Relaxed point defects in LaPt3Ga2 (P6/mmm)

Each is one defect in a periodic cell, named by the atoms that it adds and removes. Nearby atoms may have rearranged, and its site needn't be the most stable one. Unless it was free, the lattice is the bulk crystal's, which may come from another functional.

One Pt vacancy (Ga18La9Pt26), relaxed in r2SCAN:
53
Lattice="-8.4475 -4.8772 0 8.4475 -4.8772 0 0 0 11.9906" pbc="T T T"
Ga 0.033 -6.513 0.003
Ga 5.599 -6.513 0.003
La -2.794 -4.877 0
La 2.816 -4.877 0.006
La 8.426 -4.877 0
Ga 0.033 -3.241 0.003
Ga 5.599 -3.241 0.003
Ga -5.632 -6.459 0.092
Ga -5.632 -3.296 0.092
Pt 1.395 -7.357 1.998
Pt -4.211 -7.275 1.998
Pt -1.408 -7.316 1.998
Pt -0.051 -4.877 1.998
Pt 5.682 -4.877 1.998
Pt -4.211 -2.48 1.998
Pt -1.408 -2.439 1.998
Pt 1.395 -2.397 1.998
Ga -5.632 -6.459 3.905
Ga -5.632 -3.296 3.905
Ga 0.033 -6.513 3.994
Ga 5.599 -6.513 3.994
La -2.794 -4.877 3.996
La 2.816 -4.877 3.991
La 8.426 -4.877 3.996
Ga 0.033 -3.241 3.994
Ga 5.599 -3.241 3.994
Pt -5.632 -4.877 5.844
Pt -1.408 -7.316 5.966
Pt 1.425 -7.306 6.035
Pt 4.207 -7.306 6.035
Pt 0.004 -4.877 5.992
Pt 5.628 -4.877 5.992
Pt -1.408 -2.439 5.966
Pt 1.425 -2.448 6.035
Pt 4.207 -2.448 6.035
Ga -2.798 -8.126 7.994
Ga -0.018 -6.506 7.994
Ga -5.632 -6.395 7.994
La -2.801 -4.877 7.994
La 2.816 -4.877 7.994
La 8.433 -4.877 7.994
Ga -5.632 -3.36 7.994
Ga -0.018 -3.248 7.994
Ga -2.798 -1.629 7.994
Pt -1.408 -7.316 10.021
Pt 1.425 -7.306 9.953
Pt 4.207 -7.306 9.953
Pt 0.004 -4.877 9.995
Pt 5.628 -4.877 9.995
Pt -1.408 -2.439 10.021
Pt 1.425 -2.448 9.953
Pt 4.207 -2.448 9.953
Pt -5.632 -4.877 10.144
